Relaxed point defects in La2CuInS5 (Pnma)

Each is one defect in a periodic cell, named by the atoms that it adds and removes. Nearby atoms may have rearranged, and its site needn't be the most stable one. Unless it was free, the lattice is the bulk crystal's, which may come from another functional.

One interstitial La atom (Cu12In12La25S60, charge +3), loosely relaxed in r2SCAN:
109
Lattice="11.6047 0 0 0 11.8881 0 0 0 16.9151" pbc="T T T"
Cu 10.579 1.081 0.022
Cu 0.986 2.979 0.023
Cu 10.592 4.757 0.013
Cu 0.91 6.838 0.058
Cu 0.64 10.738 0.164
La 9.815 8.837 0.381
S 7.057 8.866 0.421
S 7.117 0.929 0.67
S 7.095 4.943 0.664
S 10.43 2.93 1.368
S 10.536 6.532 1.455
S 10.479 11.198 1.482
La 4.228 4.913 1.581
La 4.23 8.835 1.631
La 4.3 0.988 1.659
S 2.148 10.901 1.903
S 2.151 2.928 1.956
S 2.133 6.883 1.986
In 8.053 2.935 2.393
In 8.012 6.648 2.482
In 7.962 11.077 2.496
La 0.323 1.03 3.185
La 0.338 4.847 3.19
La 0.442 8.878 3.238
S 5.652 2.954 3.328
S 5.643 6.918 3.332
S 5.61 10.829 3.349
S 8.95 8.873 3.412
S 8.783 1.024 3.968
S 8.797 4.829 3.981
S 3.008 0.96 4.667
S 3.01 4.922 4.673
S 3.005 8.896 4.675
S 11.429 6.911 5.242
S 11.436 10.866 5.241
S 11.433 2.935 5.299
La 6.012 0.965 5.525
La 6.011 4.918 5.508
La 5.948 8.884 5.541
In 2.249 2.948 6.179
In 2.227 6.885 6.184
In 2.235 10.896 6.196
S 7.913 6.962 6.44
S 7.916 10.809 6.441
S 7.884 2.937 6.543
La 9.973 0.953 6.965
La 9.97 4.934 6.961
La 10.03 8.889 7.003
S 4.586 2.947 7.283
S 4.587 6.916 7.281
S 4.593 10.884 7.296
S 1.268 4.936 7.847
S 1.299 8.897 7.845
S 1.278 0.964 7.855
Cu 6.829 6.933 8.419
Cu 6.852 10.875 8.429
Cu 4.737 0.984 8.497
Cu 6.781 2.954 8.491
Cu 4.75 4.935 8.457
Cu 4.728 8.901 8.479
S 10.252 2.946 9.136
S 10.246 6.912 9.135
S 10.246 10.875 9.142
S 6.96 0.961 9.635
S 6.957 4.948 9.623
S 6.959 8.898 9.635
La 1.528 2.956 10.036
La 1.528 6.919 10.037
La 1.523 10.871 10.044
S 3.638 4.944 10.415
S 3.629 8.903 10.443
S 3.629 0.969 10.462
In 9.297 1.006 10.813
In 9.285 4.907 10.804
In 9.276 8.884 10.83
La 5.552 2.966 11.386
La 5.521 6.913 11.383
La 5.531 10.871 11.376
S 0.078 4.943 11.731
S 0.095 0.974 11.757
S 0.076 8.894 11.752
S 8.523 2.96 12.322
S 8.497 6.87 12.261
S 8.511 10.915 12.262
S 2.647 3.08 13.005
S 2.655 6.908 13.088
S 2.665 10.876 13.151
S 5.812 8.896 13.539
S 5.89 0.994 13.551
S 5.845 4.895 13.568
La 11.282 10.894 13.839
La 11.274 2.997 13.862
La 11.304 6.882 13.856
In 3.5 1.18 14.288
In 3.43 8.83 14.54
In 3.48 4.964 14.59
S 9.293 8.882 14.634
S 9.425 0.971 14.986
S 9.419 4.957 15.007
La 7.266 10.903 15.137
La 7.196 6.877 15.156
La 7.324 2.954 15.337
S 1.022 1.019 15.693
S 1.123 4.921 15.685
S 0.926 8.859 15.814
S 4.464 2.948 16.246
S 4.384 6.909 16.243
Cu 2.662 11.613 16.222
S 4.571 10.695 16.36

One interstitial Cu atom (Cu13In12La24S60, charge +1), loosely relaxed in r2SCAN:
109
Lattice="11.6047 0 0 0 11.8881 0 0 0 16.9151" pbc="T T T"
Cu 10.615 0.99 0.023
Cu 10.614 4.953 0.027
Cu 10.617 8.914 0.022
S 7.102 1.001 0.609
S 7.081 4.952 0.585
S 7.097 8.905 0.604
S 10.417 2.971 1.224
S 10.415 6.936 1.223
S 10.413 10.897 1.228
La 4.193 0.993 1.549
La 4.197 8.906 1.549
La 4.194 4.957 1.551
S 2.099 2.974 1.954
S 2.1 6.933 1.952
S 2.094 10.894 1.952
In 7.959 10.889 2.079
In 8.025 3.044 2.242
In 8.022 6.861 2.232
La 0.231 1.009 3.018
La 0.222 4.961 3.021
La 0.232 8.889 3.019
S 5.658 2.967 3.25
S 5.662 6.939 3.254
S 5.672 10.899 3.253
S 8.8 4.959 3.799
S 8.848 1.111 3.86
S 8.845 8.793 3.854
Cu 9.105 10.894 4.459
S 3.011 0.974 4.618
S 3.039 4.953 4.601
S 3.012 8.934 4.615
S 11.483 2.986 5.183
S 11.479 6.927 5.19
S 11.426 10.896 5.174
La 6.052 1.012 5.424
La 6.058 4.954 5.425
La 6.048 8.896 5.422
In 2.284 2.983 6.098
In 2.283 6.929 6.094
In 2.308 10.896 6.143
S 7.934 2.986 6.512
S 7.935 6.927 6.511
S 7.951 10.894 6.525
La 10.052 4.955 6.909
La 10.067 1.033 6.961
La 10.071 8.876 6.967
S 4.645 2.97 7.214
S 4.645 6.937 7.214
S 4.683 10.898 7.21
S 1.341 0.978 7.806
S 1.341 4.961 7.812
S 1.338 8.929 7.807
Cu 4.824 0.996 8.417
Cu 4.822 4.954 8.415
Cu 4.821 8.91 8.416
Cu 6.835 2.976 8.482
Cu 6.833 6.929 8.48
Cu 6.789 10.897 8.51
S 10.314 2.985 9.125
S 10.312 6.92 9.13
S 10.305 10.897 9.12
S 7.011 0.992 9.671
S 7.002 4.953 9.679
S 7.011 8.914 9.67
La 1.597 2.974 10.022
La 1.599 6.941 10.025
La 1.586 10.893 10.032
S 3.708 0.986 10.389
S 3.709 4.955 10.39
S 3.712 8.924 10.389
In 9.358 0.989 10.825
In 9.354 4.95 10.831
In 9.355 8.92 10.831
La 5.581 2.973 11.448
La 5.579 6.933 11.444
La 5.578 10.901 11.455
S 0.159 0.989 11.745
S 0.161 4.957 11.74
S 0.156 8.912 11.745
S 8.599 2.968 12.306
S 8.601 6.937 12.305
S 8.597 10.9 12.306
S 2.797 2.97 13.064
S 2.799 6.937 13.064
S 2.797 10.897 13.066
S 5.951 0.99 13.604
S 5.949 4.955 13.607
S 5.946 8.912 13.599
La 11.393 2.978 13.894
La 11.398 6.928 13.897
La 11.393 10.894 13.897
In 3.543 4.953 14.549
In 3.545 0.992 14.552
In 3.544 8.914 14.551
S 9.503 0.987 14.962
S 9.504 4.956 14.965
S 9.506 8.917 14.962
La 7.394 2.973 15.27
La 7.393 6.94 15.271
La 7.384 10.892 15.255
S 1.18 0.991 15.693
S 1.186 4.953 15.695
S 1.181 8.917 15.695
S 4.496 6.938 16.248
S 4.497 2.964 16.253
S 4.495 10.897 16.258
Cu 1.014 2.973 16.885
Cu 1.013 6.933 16.884
Cu 1.008 10.898 16.885

One interstitial In atom (Cu12In13La24S60, charge +3), relaxed in r2SCAN:
109
Lattice="11.6047 0 0 0 11.8881 0 0 0 16.9151" pbc="T T T"
Cu 10.604 1.002 0.018
Cu 10.598 4.952 0.009
Cu 10.606 8.899 0.02
S 7.14 0.954 0.643
S 7.124 4.95 0.609
S 7.141 8.944 0.642
S 10.43 2.974 1.215
S 10.43 6.927 1.215
S 10.513 10.894 1.223
La 4.277 1.064 1.388
La 4.276 8.833 1.388
La 4.227 4.95 1.51
S 2.112 2.99 1.909
S 2.112 6.907 1.911
S 2.143 10.893 1.912
In 8.155 10.893 2.249
In 8.085 3 2.327
In 8.084 6.9 2.327
La 0.194 1.054 3.003
La 0.242 4.95 3.022
La 0.195 8.849 3
S 5.692 2.989 3.222
S 5.69 6.913 3.221
S 5.612 10.892 3.245
S 8.811 0.958 3.815
S 8.848 4.949 3.837
S 8.812 8.94 3.817
In 3.249 10.895 4.206
S 3.081 1.335 4.499
S 3.073 8.569 4.503
S 2.958 4.947 4.659
S 11.454 2.955 5.218
S 11.451 6.944 5.217
S 11.602 10.894 5.212
La 6.081 1.051 5.399
La 5.995 4.956 5.4
La 6.079 8.844 5.399
In 2.179 3.11 6.286
In 2.176 6.782 6.286
S 7.892 2.979 6.47
S 7.894 6.917 6.473
S 7.855 10.891 6.47
In 1.942 10.888 6.845
La 9.963 0.995 6.917
La 9.975 4.946 6.913
La 9.961 8.902 6.917
S 4.502 10.893 7.114
S 4.597 2.964 7.207
S 4.593 6.935 7.207
S 1.233 4.948 7.92
S 1.205 1.075 7.952
S 1.201 8.817 7.956
Cu 4.775 0.965 8.397
Cu 6.796 2.975 8.439
Cu 4.806 4.952 8.415
Cu 6.791 6.926 8.441
Cu 4.786 8.928 8.4
Cu 6.826 10.896 8.464
S 10.264 2.957 9.119
S 10.264 6.932 9.12
S 10.281 10.888 9.104
S 6.94 0.985 9.623
S 6.968 4.95 9.64
S 6.942 8.915 9.623
La 1.563 2.973 10.191
La 1.565 6.914 10.192
La 1.532 10.889 10.293
S 3.672 0.969 10.382
S 3.688 4.945 10.391
S 3.672 8.924 10.38
In 9.302 0.992 10.804
In 9.303 4.949 10.82
In 9.303 8.904 10.803
La 5.573 2.964 11.445
La 5.571 6.93 11.443
La 5.568 10.888 11.444
S 0.085 0.99 11.807
S 0.092 4.946 11.792
S 0.086 8.897 11.806
S 8.547 2.961 12.289
S 8.548 6.936 12.289
S 8.557 10.892 12.274
S 2.753 2.966 13.047
S 2.753 6.93 13.047
S 2.74 10.892 13.068
S 5.923 0.982 13.597
S 5.93 4.947 13.594
S 5.924 8.909 13.599
La 11.345 2.968 13.94
La 11.344 6.924 13.943
La 11.326 10.889 13.941
In 3.524 0.991 14.504
In 3.522 4.948 14.498
In 3.525 8.905 14.503
S 9.475 0.979 14.977
S 9.473 4.947 14.96
S 9.476 8.917 14.979
La 7.368 2.969 15.309
La 7.372 6.926 15.309
La 7.35 10.892 15.293
S 1.203 0.99 15.706
S 1.182 4.95 15.676
S 1.205 8.909 15.705
S 4.493 2.987 16.206
S 4.495 6.91 16.205
S 4.474 10.892 16.222
Cu 0.964 10.895 16.836
Cu 1.012 2.979 16.868
Cu 1.013 6.924 16.87

One interstitial In atom (Cu12In13La24S60, charge +1), relaxed in r2SCAN:
109
Lattice="11.6047 0 0 0 11.8881 0 0 0 16.9151" pbc="T T T"
Cu 10.524 0.988 0.049
Cu 0.898 10.898 0.031
Cu 10.522 8.918 0.051
S 6.965 1.099 0.467
S 6.971 8.803 0.475
S 7.082 4.955 0.56
S 10.407 2.979 1.207
S 10.407 6.927 1.207
S 10.468 10.897 1.235
La 4.116 0.996 1.492
La 4.213 4.953 1.517
La 4.121 8.906 1.495
In 7.425 10.899 1.734
S 2.089 3.01 1.932
S 2.091 6.895 1.932
S 2.105 10.896 1.952
In 8.03 3.064 2.234
In 8.03 6.845 2.236
La 0.276 1.036 3.007
La 0.198 4.954 3.027
La 0.278 8.871 3.007
S 5.662 2.943 3.217
S 5.662 6.965 3.223
S 5.341 10.897 3.288
S 8.783 4.952 3.806
In 8.97 10.896 3.828
S 9.047 1.442 4.065
S 9.052 8.463 4.069
S 2.963 1.001 4.637
S 3.085 4.95 4.589
S 2.966 8.905 4.636
S 11.393 10.898 5.145
S 11.529 3.03 5.222
S 11.535 6.879 5.222
La 5.955 1.03 5.412
La 6.043 4.954 5.411
La 5.956 8.875 5.414
In 2.28 3.017 6.114
In 2.285 6.885 6.11
In 2.275 10.897 6.147
S 7.911 10.896 6.381
S 7.874 3.002 6.545
S 7.874 6.903 6.546
La 10.038 1.056 6.935
La 10.02 4.955 6.909
La 10.04 8.847 6.937
S 4.618 2.974 7.219
S 4.618 6.933 7.22
S 4.65 10.898 7.207
S 1.294 0.96 7.807
S 1.295 8.951 7.81
S 1.316 4.953 7.853
Cu 4.787 0.995 8.41
Cu 4.791 4.953 8.42
Cu 4.788 8.912 8.411
Cu 6.803 10.898 8.417
Cu 6.784 2.987 8.501
Cu 6.784 6.92 8.501
S 10.275 2.981 9.119
S 10.276 6.923 9.121
S 10.226 10.896 9.091
S 6.982 0.979 9.63
S 6.982 8.929 9.63
S 6.962 4.954 9.696
La 1.551 2.967 10.033
La 1.55 6.939 10.034
La 1.521 10.898 10.034
S 3.661 0.982 10.366
S 3.664 4.955 10.38
S 3.66 8.927 10.366
In 9.316 0.989 10.81
In 9.318 4.954 10.828
In 9.317 8.918 10.809
La 5.529 2.972 11.415
La 5.529 6.938 11.414
La 5.527 10.898 11.396
S 0.105 0.982 11.745
S 0.116 4.952 11.741
S 0.105 8.922 11.745
S 8.553 2.964 12.287
S 8.554 6.945 12.286
S 8.542 10.898 12.281
S 2.746 2.978 13.025
S 2.746 6.931 13.026
S 2.753 10.899 13.036
S 5.892 0.994 13.548
S 5.902 4.954 13.546
S 5.892 8.912 13.549
La 11.368 2.967 13.891
La 11.367 6.939 13.892
La 11.377 10.896 13.922
In 3.493 0.998 14.517
In 3.5 4.954 14.531
In 3.492 8.91 14.518
S 9.476 4.954 14.933
S 9.476 0.988 14.961
S 9.476 8.92 14.962
La 7.347 10.899 15.119
La 7.348 2.994 15.191
La 7.349 6.916 15.189
S 1.182 0.985 15.696
S 1.14 4.955 15.671
S 1.181 8.922 15.696
S 4.443 3.007 16.196
S 4.448 6.9 16.196
S 4.479 10.895 16.217
Cu 0.997 2.968 16.867
Cu 10.593 4.953 16.907
Cu 0.995 6.94 16.869

One interstitial In atom (Cu12In13La24S60, charge +2, atomic moments summing to 0.7 μB), relaxed in r2SCAN:
109
Lattice="11.6047 0 0 0 11.8881 0 0 0 16.9151" pbc="T T T"
Cu 10.566 0.988 0.031
Cu 10.594 4.953 0
Cu 10.564 8.917 0.033
Cu 0.922 10.898 0.007
S 6.996 1.085 0.481
S 7.057 4.954 0.537
S 6.998 8.82 0.486
S 10.397 2.974 1.213
S 10.397 6.932 1.214
S 10.408 10.897 1.249
La 4.145 0.993 1.508
La 4.188 4.952 1.513
La 4.147 8.911 1.51
In 7.665 10.899 1.652
S 2.085 2.993 1.936
S 2.086 6.912 1.935
S 2.08 10.897 1.95
In 7.998 3.091 2.193
In 7.998 6.817 2.193
La 0.272 1.044 3.012
La 0.194 4.954 3.024
La 0.273 8.865 3.012
S 5.646 2.954 3.215
S 5.646 6.952 3.219
S 5.579 10.899 3.25
S 8.768 4.953 3.789
S 8.948 1.411 4.021
S 8.95 8.495 4.023
In 8.977 10.897 4.036
S 2.974 0.98 4.619
S 3.051 4.952 4.585
S 2.975 8.926 4.619
S 11.37 10.899 5.146
S 11.502 3.009 5.205
S 11.503 6.9 5.206
La 5.961 1.043 5.418
La 6.032 4.952 5.41
La 5.962 8.866 5.419
In 2.27 3.008 6.103
In 2.273 6.896 6.1
In 2.301 10.897 6.159
S 7.914 10.898 6.445
S 7.878 3.003 6.542
S 7.879 6.903 6.543
La 10.014 4.953 6.905
La 10.045 1.065 6.977
La 10.047 8.847 6.978
S 4.609 2.975 7.218
S 4.61 6.932 7.218
S 4.669 10.898 7.21
S 1.304 0.958 7.788
S 1.307 4.955 7.829
S 1.305 8.953 7.79
Cu 4.785 0.998 8.413
Cu 4.782 4.953 8.419
Cu 4.786 8.908 8.413
Cu 6.784 2.987 8.498
Cu 6.785 6.919 8.498
Cu 6.785 10.898 8.477
S 10.277 2.984 9.122
S 10.276 6.92 9.122
S 10.239 10.897 9.099
S 6.984 0.988 9.639
S 6.983 8.919 9.639
S 6.96 4.953 9.69
La 1.549 2.971 10.027
La 1.548 6.935 10.027
La 1.523 10.896 10.036
S 3.654 0.983 10.365
S 3.655 4.954 10.38
S 3.655 8.925 10.365
In 9.314 0.994 10.822
In 9.313 4.952 10.833
In 9.314 8.914 10.821
La 5.521 2.974 11.411
La 5.522 6.932 11.411
La 5.512 10.9 11.399
S 0.107 0.985 11.736
S 0.114 4.952 11.738
S 0.107 8.918 11.738
S 8.549 2.968 12.291
S 8.55 6.94 12.29
S 8.538 10.898 12.276
S 2.741 2.972 13.04
S 2.742 6.935 13.041
S 2.749 10.898 13.05
S 5.885 0.997 13.543
S 5.894 4.954 13.55
S 5.886 8.908 13.541
La 11.366 2.966 13.888
La 11.366 6.937 13.888
La 11.37 10.898 13.9
In 3.493 0.996 14.529
In 3.499 4.953 14.528
In 3.493 8.912 14.529
S 9.48 4.953 14.939
S 9.472 0.981 14.959
S 9.472 8.926 14.959
La 7.334 10.898 15.079
La 7.357 2.989 15.172
La 7.357 6.92 15.172
S 1.157 0.985 15.698
S 1.148 4.954 15.682
S 1.156 8.922 15.697
S 4.454 2.98 16.211
S 4.455 6.925 16.21
S 4.479 10.896 16.228
Cu 0.994 2.972 16.87
Cu 0.991 6.937 16.871

S in place of one La atom (Cu12In12La23S61, charge +1), loosely relaxed in r2SCAN:
108
Lattice="11.6047 0 0 0 11.8881 0 0 0 16.9151" pbc="T T T"
Cu 0.969 2.985 0.042
Cu 0.968 10.835 0.021
Cu 10.431 0.941 0.284
S 7.06 4.98 0.578
S 7.073 8.884 0.593
S 7.087 1.016 0.657
S 10.33 3.139 1.009
S 10.326 10.67 1.009
S 10.417 6.923 1.318
La 4.046 0.991 1.64
La 4.168 4.978 1.574
La 4.182 8.91 1.587
S 2.102 3.054 1.972
S 2.08 6.948 1.985
S 2.113 10.835 1.957
In 7.818 3.133 2.197
In 7.978 10.761 2.198
In 8.043 6.942 2.383
S 10.804 1.401 2.49
La 0.289 4.891 3.148
La 0.255 9.041 3.093
S 5.594 2.96 3.33
S 5.66 6.936 3.304
S 5.692 10.947 3.3
S 9.112 1.067 3.527
S 8.811 4.897 3.763
S 8.808 8.944 3.805
S 3.112 0.993 4.666
S 3.024 4.969 4.665
S 3.042 8.915 4.661
S 11.457 6.952 5.207
S 11.445 3.058 5.322
S 11.432 10.873 5.263
La 6.033 4.956 5.472
La 6.045 8.932 5.459
La 5.893 0.998 5.554
In 2.247 2.941 6.075
In 2.231 10.93 6.055
In 2.252 6.946 6.161
S 7.944 2.923 6.415
S 7.948 10.974 6.405
S 7.942 6.936 6.458
La 10.126 1.003 6.914
La 10.047 8.935 6.937
La 10.044 4.969 6.972
S 4.606 2.993 7.31
S 4.648 6.937 7.267
S 4.609 10.886 7.302
S 1.368 0.991 7.862
S 1.343 4.979 7.872
S 1.338 8.903 7.856
Cu 6.864 2.959 8.415
Cu 6.861 6.927 8.45
Cu 6.86 10.903 8.406
Cu 4.781 0.991 8.49
Cu 4.819 4.972 8.47
Cu 4.812 8.906 8.463
S 10.313 10.903 9.138
S 10.312 2.966 9.15
S 10.309 6.943 9.154
S 7.027 0.986 9.65
S 7.049 4.932 9.643
S 7.045 8.921 9.637
La 1.614 2.971 10.028
La 1.609 6.924 10.037
La 1.612 10.886 10.026
S 3.731 8.909 10.447
S 3.719 0.983 10.474
S 3.737 4.944 10.453
In 9.377 0.979 10.811
In 9.379 4.935 10.826
In 9.375 8.91 10.827
La 5.618 6.924 11.441
La 5.621 10.886 11.444
La 5.621 2.954 11.45
S 0.176 0.978 11.769
S 0.176 4.929 11.764
S 0.177 8.91 11.75
S 8.627 2.944 12.337
S 8.612 6.907 12.314
S 8.622 10.903 12.325
S 2.798 2.958 13.107
S 2.814 6.924 13.084
S 2.797 10.89 13.109
S 5.956 0.971 13.618
S 5.975 4.938 13.605
S 5.978 8.909 13.606
La 11.425 2.941 13.898
La 11.416 6.918 13.857
La 11.413 10.869 13.897
In 3.542 0.98 14.616
In 3.581 4.942 14.564
In 3.582 8.909 14.567
S 9.496 8.871 14.898
S 9.507 4.912 14.968
S 9.542 0.965 15.081
La 7.351 2.941 15.294
La 7.384 6.923 15.28
La 7.382 10.884 15.314
S 1.194 4.937 15.705
S 1.179 8.893 15.681
S 1.17 0.97 15.774
S 4.486 6.938 16.246
S 4.484 2.967 16.268
S 4.503 10.898 16.268
Cu 10.667 5.17 16.846
Cu 10.618 8.707 16.848
Cu 1.087 6.931 16.875

S in place of one La atom (Cu12In12La23S61, charge -1), loosely relaxed in r2SCAN:
108
Lattice="11.6047 0 0 0 11.8881 0 0 0 16.9151" pbc="T T T"
Cu 10.567 0.989 0.045
Cu 10.633 4.957 0.04
Cu 10.632 8.91 0.041
S 7.22 0.984 0.628
S 7.159 4.954 0.644
S 7.153 8.911 0.647
S 10.44 6.933 1.248
S 10.479 2.98 1.271
S 10.483 10.884 1.274
S 3.427 0.988 1.416
La 4.31 4.864 1.526
La 4.305 8.994 1.525
S 2.228 2.667 1.811
S 2.229 11.196 1.813
S 2.14 6.932 1.957
In 8.009 2.944 2.342
In 8.007 10.92 2.339
In 8.064 6.931 2.382
La 0.146 0.989 3.103
La 0.21 4.979 3.053
La 0.211 8.888 3.06
S 5.665 3.027 3.328
S 5.646 6.931 3.277
S 5.664 10.831 3.324
S 8.855 4.945 3.836
S 8.856 8.918 3.834
S 8.807 0.987 3.85
S 2.938 4.906 4.578
S 2.935 8.955 4.577
S 2.893 0.986 4.74
S 11.413 2.98 5.203
S 11.429 6.933 5.185
S 11.415 10.883 5.207
La 5.944 0.982 5.332
La 6.025 4.931 5.428
La 6.021 8.929 5.425
In 2.253 6.933 6.059
In 2.22 2.962 6.17
In 2.221 10.899 6.172
S 7.886 2.954 6.513
S 7.896 6.931 6.507
S 7.884 10.903 6.515
La 9.964 0.987 6.927
La 9.985 4.942 6.905
La 9.984 8.919 6.912
S 4.612 2.976 7.236
S 4.59 6.933 7.213
S 4.613 10.89 7.237
S 1.295 4.952 7.811
S 1.293 8.915 7.812
S 1.235 0.982 7.895
Cu 4.801 0.989 8.414
Cu 4.778 4.961 8.428
Cu 4.776 8.905 8.428
Cu 6.784 2.967 8.493
Cu 6.801 6.934 8.488
Cu 6.782 10.902 8.495
S 10.279 2.983 9.121
S 10.293 6.924 9.101
S 10.276 10.88 9.122
S 6.983 0.99 9.699
S 6.976 4.952 9.682
S 6.973 8.913 9.684
La 1.584 6.931 10.021
La 1.581 2.957 10.056
La 1.576 10.889 10.058
S 3.695 0.984 10.391
S 3.682 4.955 10.407
S 3.685 8.905 10.41
In 9.334 0.988 10.828
In 9.343 4.947 10.814
In 9.342 8.911 10.81
La 5.559 2.97 11.484
La 5.579 6.924 11.462
La 5.559 10.896 11.485
S 0.138 0.982 11.735
S 0.156 4.961 11.734
S 0.151 8.892 11.74
S 8.597 2.973 12.307
S 8.618 6.932 12.295
S 8.599 10.886 12.302
S 2.798 2.943 13.054
S 2.817 6.928 13.118
S 2.794 10.918 13.053
S 5.963 0.986 13.618
S 5.998 4.971 13.58
S 5.996 8.889 13.57
La 11.392 2.975 13.881
La 11.399 6.924 13.919
La 11.388 10.882 13.885
In 3.589 4.91 14.567
In 3.589 8.948 14.559
In 3.586 0.986 14.691
S 9.528 0.987 14.937
S 9.505 4.951 14.983
S 9.51 8.909 14.981
La 7.376 6.941 15.333
La 7.386 2.951 15.353
La 7.386 10.902 15.351
S 1.161 0.987 15.632
S 1.191 4.942 15.705
S 1.194 8.922 15.705
S 4.511 3.065 16.167
S 4.507 10.794 16.16
S 4.53 6.926 16.295
Cu 0.972 2.947 16.876
Cu 1.029 6.933 16.902
Cu 0.971 10.92 16.879

S in place of one La atom (Cu12In12La23S61, charge -3), loosely relaxed in r2SCAN:
108
Lattice="11.6047 0 0 0 11.8881 0 0 0 16.9151" pbc="T T T"
Cu 1.146 2.962 0.044
S 7.026 5.171 0.547
S 7.096 8.876 0.634
S 7.051 0.863 0.665
S 9.349 3.544 0.843
S 10.393 10.66 1.195
S 10.97 2.357 1.387
S 10.441 6.951 1.413
La 4.258 4.983 1.547
La 4.148 0.942 1.624
La 4.219 8.898 1.584
S 2.331 3.043 1.989
S 2.107 6.904 1.966
S 2.184 10.813 1.952
In 8.097 10.87 2.326
In 8.042 6.932 2.371
In 8.041 2.878 2.806
La 0.273 4.751 2.977
La 0.264 9.016 3.043
S 5.627 2.987 3.326
S 5.657 6.921 3.341
S 5.676 10.848 3.311
S 8.774 8.897 3.892
S 8.703 0.863 3.993
S 8.81 4.984 3.982
S 3.19 0.961 4.67
S 3.024 4.949 4.675
S 3.05 8.883 4.674
S 11.466 3.003 5.243
S 11.482 6.898 5.163
S 11.466 10.827 5.255
La 6.044 0.953 5.491
La 6.037 4.944 5.499
La 6.057 8.905 5.471
In 2.259 2.897 6.032
In 2.258 10.919 6.037
In 2.238 6.917 6.143
S 7.925 2.957 6.554
S 7.918 6.928 6.562
S 7.93 10.852 6.573
La 10.099 0.961 6.782
La 10.07 4.949 6.889
La 10.074 8.881 6.886
S 4.611 2.972 7.277
S 4.628 6.925 7.272
S 4.611 10.88 7.28
S 1.347 0.974 7.84
S 1.338 4.953 7.88
S 1.34 8.877 7.876
Cu 4.803 0.987 8.473
Cu 6.781 2.969 8.505
Cu 4.798 4.95 8.471
Cu 6.792 6.935 8.513
Cu 4.809 8.909 8.46
Cu 6.78 10.896 8.509
S 10.314 2.945 9.105
S 10.313 6.917 9.129
S 10.322 10.887 9.108
S 6.991 0.986 9.711
S 6.994 4.944 9.71
S 6.988 8.917 9.712
La 1.599 2.947 10.027
La 1.605 10.885 10.028
La 1.593 6.913 10.053
S 3.711 4.93 10.449
S 3.711 8.897 10.436
S 3.712 0.983 10.45
In 9.387 0.984 10.783
In 9.373 4.934 10.806
In 9.374 8.927 10.791
La 5.604 2.958 11.511
La 5.588 6.922 11.486
La 5.596 10.886 11.495
S 0.171 8.918 11.744
S 0.176 0.978 11.766
S 0.171 4.918 11.759
S 8.631 2.951 12.295
S 8.603 6.943 12.254
S 8.632 10.903 12.294
S 2.82 10.873 13.041
S 2.822 2.953 13.097
S 2.797 6.915 13.062
S 6.006 0.979 13.648
S 5.971 4.938 13.634
S 5.964 8.922 13.605
La 11.425 2.946 13.948
La 11.403 6.94 13.884
La 11.417 10.89 13.927
In 3.607 0.944 14.572
In 3.554 4.938 14.584
In 3.55 8.91 14.568
S 9.493 4.992 14.798
S 9.506 8.899 14.912
S 9.547 0.999 15.008
La 7.373 6.97 15.288
La 7.41 10.884 15.408
La 7.402 2.97 15.491
S 1.297 0.96 15.689
S 1.17 4.913 15.739
S 1.176 8.893 15.675
S 4.439 6.963 16.2
S 4.507 10.847 16.226
S 4.541 2.968 16.261
Cu 10.476 5.433 16.736
Cu 10.717 0.584 16.878
Cu 1.045 6.94 16.884
Cu 10.542 8.736 16.907
Cu 1.125 10.842 16.896

S in place of one La atom (Cu12In12La23S61, charge -5), loosely relaxed in r2SCAN:
108
Lattice="11.6047 0 0 0 11.8881 0 0 0 16.9151" pbc="T T T"
Cu 1.009 10.894 0.048
Cu 10.467 1.229 0.252
Cu 0.966 2.636 0.355
S 9.358 3.316 0.364
S 6.995 5.272 0.478
S 7.029 0.808 0.595
S 7.082 8.891 0.608
S 10.386 10.815 1.138
S 10.466 6.953 1.284
La 4.37 5.03 1.546
La 4.228 1.006 1.645
La 4.202 8.917 1.561
S 2.501 3.139 1.928
S 2.139 6.934 1.975
S 2.203 10.829 1.951
S 11.331 2.056 2.332
In 8.086 6.876 2.28
In 8.092 10.841 2.282
In 8.78 2.749 2.684
La 0.368 4.686 3.01
La 0.231 9.043 2.974
S 5.896 2.986 3.243
S 5.706 6.946 3.333
S 5.672 10.828 3.293
S 8.799 8.859 3.839
S 8.911 4.96 3.898
S 8.62 0.75 4.086
S 3.197 0.988 4.668
S 3.056 4.955 4.701
S 3.068 8.884 4.677
S 11.508 6.917 5.169
S 11.485 10.821 5.254
La 6.056 0.975 5.435
S 11.481 3.043 5.403
La 6.094 4.902 5.395
La 6.069 8.898 5.456
In 2.274 10.926 6.012
In 2.294 2.908 6.068
In 2.249 6.928 6.155
S 7.936 6.906 6.535
S 7.954 2.963 6.562
S 7.931 10.828 6.587
La 10.099 0.958 6.79
La 10.087 4.959 6.923
La 10.094 8.879 6.859
S 4.643 2.968 7.25
S 4.651 6.918 7.239
S 4.613 10.882 7.254
S 1.351 0.967 7.863
S 1.341 4.973 7.936
S 1.335 8.873 7.903
Cu 4.809 0.981 8.445
Cu 4.818 4.947 8.424
Cu 4.793 8.906 8.43
Cu 6.79 2.967 8.503
Cu 6.797 6.927 8.49
Cu 6.764 10.896 8.507
S 10.298 2.941 9.143
S 10.299 6.926 9.136
S 10.315 10.892 9.108
S 6.979 0.984 9.705
S 6.991 4.939 9.702
S 6.96 8.91 9.689
La 1.576 10.876 10.048
La 1.569 2.959 10.066
La 1.564 6.916 10.083
S 3.694 0.989 10.419
S 3.707 4.93 10.409
S 3.69 8.899 10.412
In 9.365 0.988 10.81
In 9.349 4.928 10.842
In 9.348 8.934 10.768
La 5.573 2.966 11.497
La 5.559 6.925 11.454
La 5.564 10.891 11.47
S 0.145 0.983 11.793
S 0.137 4.913 11.784
S 0.131 8.916 11.76
S 8.543 6.965 12.209
S 8.575 2.946 12.31
S 8.583 10.892 12.265
S 2.75 6.909 13.042
S 2.767 10.885 13.031
S 2.763 2.969 13.078
S 5.937 0.965 13.611
S 5.9 4.965 13.588
S 5.906 8.932 13.557
La 11.404 6.927 13.927
La 11.343 2.945 14.042
La 11.382 10.875 13.955
In 3.541 0.973 14.599
In 3.486 4.936 14.606
In 3.496 8.921 14.56
S 9.452 5.077 14.723
S 9.48 8.884 14.892
S 9.548 0.898 14.98
La 7.321 6.992 15.243
La 7.354 3.008 15.428
La 7.38 10.884 15.365
S 1.235 0.957 15.729
S 1.148 8.903 15.699
S 1.118 4.879 15.786
S 4.539 2.99 16.215
S 4.389 6.994 16.151
S 4.471 10.848 16.197
Cu 10.479 5.225 16.772
Cu 1.028 6.926 16.91
Cu 10.51 8.874 16.908
